Relaxed structures: amorphous Si78Ti22 oxide

A learned potential made each cell by melting and quenching, and DFT then relaxed it at 0 K.

A cell of the glass, with its volume free (O66Si26Ti7), relaxed in r2SCAN+rVV10:
99
Lattice="11.6192 0 0 0 11.6192 0 0 0 11.6192" pbc="T T T"
O 5.307 1.701 0.102
O 3.642 9.621 0.115
O 0.506 9.565 0.189
Si 0.021 8.015 0.398
O 6.01 10.718 0.636
Si 3.84 1.557 0.8
O 1.284 7.079 0.768
O 6.473 5.28 0.977
Ti 2.5 5.814 1.212
Si 4.539 10.358 1.243
O 9.923 2.14 1.26
O 3.79 0.129 1.587
O 10.56 7.822 1.601
O 3.484 2.703 1.869
O 4.021 6.388 2.004
O 0.819 2.196 2.103
O 1.775 4.63 2.363
Ti 5.641 5.832 2.505
O 4.744 9.396 2.498
Si 10.879 2.273 2.55
Si 2.09 3.068 2.612
O 8.907 5.849 2.702
Si 9.897 7.187 2.92
O 10.592 3.711 3.202
O 6.104 7.306 3.475
O 5.526 4.401 3.605
O 10.591 1.152 3.686
O 9.129 8.338 3.713
Si 5.596 8.821 3.743
Si 9.842 4.987 3.793
O 10.867 6.288 3.931
O 0.203 10.345 3.912
O 6.912 9.718 4.031
O 2.314 2.752 4.172
Si 10.651 11.389 4.487
O 9.163 10.785 4.58
O 3.722 0.452 4.659
Si 8.363 9.386 4.656
O 4.61 9.039 5.012
O 9.025 4.497 5.09
Si 3.238 1.91 5.189
Si 5.201 4.232 5.183
O 4.559 2.784 5.544
O 4.102 5.378 5.539
Si 0.66 10.032 5.484
Ti 3.889 10.566 5.668
O 0.201 8.51 5.787
O 6.545 4.442 6.032
O 2.169 10.174 6.015
O 11.304 11.271 6.018
O 8.211 8.794 6.166
Si 8.091 4.707 6.397
O 2.245 1.667 6.473
O 2.199 6.874 6.564
Si 3.092 5.534 6.782
O 2.143 4.212 6.916
O 11.341 6.105 6.894
O 8.303 6.236 6.867
Si 0.694 7.408 6.861
O 4.892 11.112 7.065
Si 1.531 2.773 7.411
O 11.574 3.198 7.44
Si 8.274 7.749 7.4
O 8.475 3.681 7.598
Ti 11.596 4.891 8.208
O 3.921 5.581 8.164
O 0.568 8.118 8.321
O 9.547 8.065 8.336
O 6.943 7.863 8.35
Si 4.706 11.173 8.665
O 1.759 2.354 8.963
O 3.687 0.73 9.058
O 3.978 9.783 9.08
O 1.375 5.444 9.222
Si 10.853 8.426 9.202
O 10.185 4.972 9.341
Ti 9.006 3.649 9.351
O 6.082 11.465 9.476
O 10.842 10.005 9.565
Si 2.336 1.12 9.831
Ti 3.067 5.813 9.763
Si 6.528 7.352 9.818
O 5.697 5.902 10.045
O 1.353 11.465 10.005
O 9.869 2.261 10.15
O 3.13 7.562 10.176
Si 4.064 8.85 10.385
O 7.666 4.079 10.505
O 10.946 7.599 10.601
O 5.633 8.459 10.55
O 7.776 6.797 10.74
Si 0.107 10.721 10.725
Si 6.931 5.394 11.072
Ti 6.488 0.426 11.163
O 2.684 1.657 11.302
O 8.223 0.744 11.449
O 3.106 4.944 11.374
O 10.832 0.186 11.497
Si 9.722 1.345 11.482
